Relaxed structures from a DFT study of ZnMe2 adsorbed on hydroxylated anatase TiO2(001), with 4.7 terminal OH per nm²

They can include metastable forms and reference structures, such as a clean host or a free molecule. Learned potentials proposed many of the starting structures, and made any amorphous part.

A slab (C2H18O78Ti36Zn), relaxed in r2SCAN+rVV10 with the first 63 atoms held:
135
Lattice="11.3252 0 0 0 11.3252 0 0 0 33" pbc="T T F"
H 8.209 0.358 5
H 1.219 0.565 5.51
H 5.074 3.08 5.616
O 7.602 0.597 5.709
H 11.316 2.146 5.725
O 0.296 0.587 5.818
O 3.492 0.589 5.821
H 3.692 1.567 5.768
H 7.426 2.144 5.76
O 11.254 3.138 5.788
O 4.137 3.077 5.883
O 7.269 3.125 5.881
O 0.017 5.879 6.621
O 3.733 5.895 6.627
O 7.56 5.909 6.598
O 11.28 9.149 6.622
O 3.805 9.166 6.598
O 7.571 9.197 6.658
Ti 11.31 4.165 7.205
Ti 3.755 10.856 7.22
Ti 7.536 10.867 7.233
Ti 3.772 4.221 7.28
Ti 7.527 4.213 7.252
Ti 11.322 10.812 7.269
Ti -0.001 7.499 7.414
Ti 3.772 7.538 7.405
Ti 7.549 7.511 7.417
O 9.453 11.131 7.65
O 5.666 11.151 7.643
O 1.909 3.917 7.657
O 9.411 4.004 7.693
O 5.644 4.198 7.778
O 5.663 7.532 7.775
O 9.434 7.519 7.785
O 1.884 7.566 7.78
O 1.871 10.9 7.752
O 3.765 3.738 9.233
O 7.541 3.722 9.218
O 11.323 3.737 9.187
O 7.551 11.246 9.197
O 11.315 11.25 9.237
O 3.781 11.277 9.204
O 3.774 7.502 9.328
O 7.546 7.479 9.333
O 11.324 7.494 9.337
Ti 1.874 3.714 9.639
Ti 9.431 3.734 9.633
Ti 5.655 11.305 9.639
Ti 9.438 11.298 9.65
Ti 5.659 3.75 9.663
Ti 1.887 7.501 9.727
Ti 5.658 7.518 9.728
Ti 9.437 7.51 9.728
Ti 1.89 11.271 9.658
O 1.877 1.839 10.058
O 5.665 1.846 10.059
O 9.434 1.844 10.06
O 1.883 5.615 10.093
O 5.657 5.631 10.125
O 9.435 5.617 10.103
O 1.894 9.389 10.119
O 5.66 9.404 10.093
O 9.427 9.398 10.096
O 5.643 11.286 11.6
O 9.438 11.297 11.638
O 1.871 3.722 11.671
O 5.663 3.723 11.692
O 9.434 3.727 11.68
O 1.882 7.508 11.683
O 5.667 7.518 11.701
O 9.422 7.512 11.684
O 1.887 11.295 11.652
Ti 1.883 9.411 12.039
Ti 5.655 9.409 12.03
Ti 9.427 9.415 12.028
Ti 5.652 1.826 12.077
Ti 1.886 1.856 12.104
Ti 9.434 1.867 12.097
Ti 1.879 5.604 12.105
Ti 5.667 5.585 12.124
Ti 9.432 5.605 12.124
O 3.769 9.417 12.431
O 7.542 9.431 12.425
O 11.318 9.401 12.424
O 7.552 1.82 12.505
O 11.316 1.813 12.545
O 3.764 1.851 12.528
O 3.78 5.635 12.532
O 11.32 5.613 12.54
O 7.539 5.618 12.575
O 5.666 1.395 13.959
O 1.894 5.911 14.028
O 1.879 9.439 13.987
O 9.431 9.394 13.978
O 5.655 9.472 13.98
O 1.886 1.686 14.081
O 9.415 1.708 14.094
O 5.638 5.74 14.128
O 9.444 5.885 14.061
Ti 7.541 9.408 14.345
Ti 11.316 9.411 14.338
Ti 3.769 9.431 14.351
Ti 0.006 1.433 14.514
Ti 3.791 1.409 14.506
Ti 7.539 1.387 14.465
Ti 0.004 6.088 14.516
Ti 3.779 6.075 14.494
Ti 7.554 6.048 14.557
O 0.026 7.786 15.116
O 3.789 7.759 15.09
O 7.491 7.759 15.097
O 7.598 11.053 15.136
O 11.286 11.09 15.101
O 3.732 11.053 15.163
O 7.146 2.544 15.838
O 4.099 2.503 15.868
O 0.019 2.509 16
H 3.889 3.479 15.968
H 0.101 4.061 15.997
O 3.516 4.988 15.97
O 0.103 5.063 15.968
O 7.683 5.064 16.036
H 6.204 2.536 16.095
H 7.551 4.076 16.051
H 2.631 5.041 16.361
H 10.766 2.361 16.766
H 9.314 7.731 16.864
H 9.092 2.85 17.506
Zn 9.482 5.377 17.819
C 9.54 7.304 17.842
H 10.53 7.66 18.141
C 9.505 3.491 18.292
H 10.516 3.159 18.556
H 8.813 7.704 18.555
H 8.888 3.307 19.176

A slab (C2H18O78Ti36Zn), relaxed in r2SCAN+rVV10 with the first 63 atoms held:
135
Lattice="11.3252 0 0 0 11.3252 0 0 0 33" pbc="T T F"
H 8.209 0.358 5
H 1.219 0.565 5.51
H 5.074 3.08 5.616
O 7.602 0.597 5.709
H 11.316 2.146 5.725
O 0.296 0.587 5.818
O 3.492 0.589 5.821
H 3.692 1.567 5.768
H 7.426 2.144 5.76
O 11.254 3.138 5.788
O 4.137 3.077 5.883
O 7.269 3.125 5.881
O 0.017 5.879 6.621
O 3.733 5.895 6.627
O 7.56 5.909 6.598
O 11.28 9.149 6.622
O 3.805 9.166 6.598
O 7.571 9.197 6.658
Ti 11.31 4.165 7.205
Ti 3.755 10.856 7.22
Ti 7.536 10.867 7.233
Ti 3.772 4.221 7.28
Ti 7.527 4.213 7.252
Ti 11.322 10.812 7.269
Ti -0.001 7.499 7.414
Ti 3.772 7.538 7.405
Ti 7.549 7.511 7.417
O 9.453 11.131 7.65
O 5.666 11.151 7.643
O 1.909 3.917 7.657
O 9.411 4.004 7.693
O 5.644 4.198 7.778
O 5.663 7.532 7.775
O 9.434 7.519 7.785
O 1.884 7.566 7.78
O 1.871 10.9 7.752
O 3.765 3.738 9.233
O 7.541 3.722 9.218
O 11.323 3.737 9.187
O 7.551 11.246 9.197
O 11.315 11.25 9.237
O 3.781 11.277 9.204
O 3.774 7.502 9.328
O 7.546 7.479 9.333
O 11.324 7.494 9.337
Ti 1.874 3.714 9.639
Ti 9.431 3.734 9.633
Ti 5.655 11.305 9.639
Ti 9.438 11.298 9.65
Ti 5.659 3.75 9.663
Ti 1.887 7.501 9.727
Ti 5.658 7.518 9.728
Ti 9.437 7.51 9.728
Ti 1.89 11.271 9.658
O 1.877 1.839 10.058
O 5.665 1.846 10.059
O 9.434 1.844 10.06
O 1.883 5.615 10.093
O 5.657 5.631 10.125
O 9.435 5.617 10.103
O 1.894 9.389 10.119
O 5.66 9.404 10.093
O 9.427 9.398 10.096
O 5.643 11.286 11.6
O 9.438 11.297 11.638
O 1.871 3.722 11.671
O 5.663 3.723 11.692
O 9.434 3.727 11.68
O 1.882 7.508 11.683
O 5.667 7.518 11.701
O 9.422 7.512 11.684
O 1.887 11.294 11.652
Ti 1.883 9.411 12.039
Ti 5.655 9.409 12.03
Ti 9.427 9.415 12.028
Ti 5.652 1.826 12.077
Ti 1.886 1.856 12.103
Ti 9.435 1.867 12.097
Ti 1.879 5.604 12.106
Ti 5.667 5.585 12.124
Ti 9.432 5.605 12.124
O 3.769 9.417 12.432
O 7.542 9.431 12.425
O 11.318 9.401 12.424
O 7.552 1.82 12.505
O 11.316 1.813 12.545
O 3.764 1.851 12.528
O 3.78 5.635 12.533
O 11.32 5.613 12.54
O 7.539 5.618 12.574
O 5.666 1.395 13.959
O 1.894 5.911 14.029
O 1.879 9.439 13.987
O 9.431 9.394 13.978
O 5.655 9.472 13.98
O 1.886 1.685 14.081
O 9.415 1.709 14.094
O 5.639 5.74 14.127
O 9.444 5.886 14.061
Ti 7.541 9.408 14.345
Ti 11.316 9.411 14.338
Ti 3.769 9.431 14.351
Ti 0.006 1.433 14.515
Ti 3.791 1.409 14.506
Ti 7.539 1.387 14.465
Ti 0.004 6.088 14.516
Ti 3.779 6.076 14.494
Ti 7.554 6.049 14.557
O 0.025 7.785 15.116
O 3.789 7.759 15.09
O 7.492 7.759 15.097
O 7.598 11.053 15.136
O 11.286 11.089 15.101
O 3.732 11.053 15.163
O 7.146 2.545 15.837
O 4.098 2.502 15.868
O 0.021 2.509 16
H 3.888 3.479 15.968
H 0.101 4.062 15.998
O 3.517 4.988 15.97
O 0.102 5.064 15.969
O 7.683 5.064 16.036
H 6.203 2.536 16.095
H 7.55 4.077 16.052
H 2.633 5.043 16.363
H 10.768 2.362 16.766
H 9.315 7.737 16.867
H 9.096 2.849 17.502
Zn 9.479 5.378 17.815
C 9.533 7.306 17.845
H 10.519 7.663 18.154
C 9.506 3.493 18.288
H 10.517 3.164 18.555
H 8.799 7.701 18.552
H 8.889 3.307 19.171
